Relaxed structures: NaLa2FeO6

In NaLa2FeO6, one Fe atom in 4 was replaced by Mn or Co. All runs used one cell of 40 atoms, in which the atoms and the lattice relaxed.

Mn substituting for Fe in NaLa2FeO6 (R-3), 1 in 4, spin-polarized, relaxed in r2SCAN:
{"group": "R-3", "cell": {"a": 11.363, "c": 13.178}, "sites": [["Fe", "9d", 0, 0.5, 0.5], ["La", "6c", 0, 0, 0.2556], ["La", "18f", 0.002, 0.4999, 0.7475], ["Mn", "3b", 0, 0, 0.5], ["Na", "3a", 0, 0, 0], ["Na", "9e", 0, 0.5, 0], ["O", "18f", 0.0167, 0.7185, 0.7567], ["O", "18f", 0.0215, 0.2213, 0.7512], ["O", "18f", 0.0312, 0.1467, 0.4191], ["O", "18f", 0.0574, 0.8708, 0.9142]]}

Mn substituting for Fe in NaLa2FeO6 (R-3), 1 in 4, spin-polarized, relaxed in PBEsol:
{"group": "R-3", "cell": {"a": 11.345, "c": 13.019}, "sites": [["Fe", "9d", 0, 0.5, 0.5], ["La", "6c", 0, 0, 0.2558], ["La", "18f", 0.0015, 0.4995, 0.7462], ["Mn", "3b", 0, 0, 0.5], ["Na", "3a", 0, 0, 0], ["Na", "9e", 0, 0.5, 0], ["O", "18f", 0.0181, 0.717, 0.7554], ["O", "18f", 0.0225, 0.2199, 0.7505], ["O", "18f", 0.0297, 0.1457, 0.4183], ["O", "18f", 0.0551, 0.8679, 0.9147]]}

Mn substituting for Fe in NaLa2FeO6 (R-3), 1 in 4, spin-polarized, relaxed in r2SCAN+rVV10:
{"group": "R-3", "cell": {"a": 11.305, "c": 13.127}, "sites": [["Fe", "9d", 0, 0.5, 0.5], ["La", "6c", 0, 0, 0.2547], ["La", "18f", 0.002, 0.4998, 0.7484], ["Mn", "3b", 0, 0, 0.5], ["Na", "3a", 0, 0, 0], ["Na", "9e", 0, 0.5, 0], ["O", "18f", 0.0157, 0.7191, 0.7568], ["O", "18f", 0.0209, 0.2222, 0.7509], ["O", "18f", 0.0329, 0.1478, 0.4192], ["O", "18f", 0.0581, 0.8728, 0.9138]]}

Co substituting for Fe in NaLa2FeO6 (R-3), 1 in 4, spin-polarized, relaxed in r2SCAN:
{"group": "R-3", "cell": {"a": 11.338, "c": 13.175}, "sites": [["Co", "3b", 0, 0, 0.5], ["Fe", "9d", 0, 0.5, 0.5], ["La", "6c", 0, 0, 0.2526], ["La", "18f", 0.0013, 0.5005, 0.2528], ["Na", "3a", 0, 0, 0], ["Na", "9e", 0, 0.5, 0], ["O", "18f", 0.0185, 0.2206, 0.7541], ["O", "18f", 0.0203, 0.7215, 0.7522], ["O", "18f", 0.0369, 0.1485, 0.4208], ["O", "18f", 0.0528, 0.867, 0.9128]]}

Co substituting for Fe in NaLa2FeO6 (R-3), 1 in 4, spin-polarized, relaxed in PBEsol:
{"group": "R-3", "cell": {"a": 11.331, "c": 12.999}, "sites": [["Co", "3b", 0, 0, 0.5], ["Fe", "9d", 0, 0.5, 0.5], ["La", "6c", 0, 0, 0.2549], ["La", "18f", 0.0002, 0.4997, 0.2537], ["Na", "3a", 0, 0, 0], ["Na", "9e", 0, 0.5, 0], ["O", "18f", 0.0195, 0.219, 0.7532], ["O", "18f", 0.0205, 0.72, 0.752], ["O", "18f", 0.0328, 0.1467, 0.4192], ["O", "18f", 0.0524, 0.8651, 0.9144]]}

Co substituting for Fe in NaLa2FeO6 (R-3), 1 in 4, spin-polarized, relaxed in r2SCAN+rVV10:
{"group": "R-3", "cell": {"a": 11.281, "c": 13.131}, "sites": [["Co", "3b", 0, 0, 0.5], ["Fe", "9d", 0, 0.5, 0.5], ["La", "6c", 0, 0, 0.2517], ["La", "18f", 0.0015, 0.5007, 0.2522], ["Na", "3a", 0, 0, 0], ["Na", "9e", 0, 0.5, 0], ["O", "18f", 0.0176, 0.2214, 0.7542], ["O", "18f", 0.0196, 0.7224, 0.752], ["O", "18f", 0.039, 0.1495, 0.4207], ["O", "18f", 0.0534, 0.8685, 0.9127]]}

Co substituting for Fe in NaLa2FeO6 (R-3), 1 in 4, spin-polarized, relaxed in HSE06:
{"group": "R-3", "cell": {"a": 11.361, "c": 13.144}, "sites": [["Co", "3b", 0, 0, 0.5], ["Fe", "9d", 0, 0.5, 0.5], ["La", "6c", 0, 0, 0.2544], ["La", "18f", 0.001, 0.5001, 0.2543], ["Na", "3a", 0, 0, 0], ["Na", "9e", 0, 0.5, 0], ["O", "18f", 0.0202, 0.2196, 0.754], ["O", "18f", 0.022, 0.7207, 0.7521], ["O", "18f", 0.034, 0.1467, 0.4207], ["O", "18f", 0.0521, 0.8644, 0.9131]]}
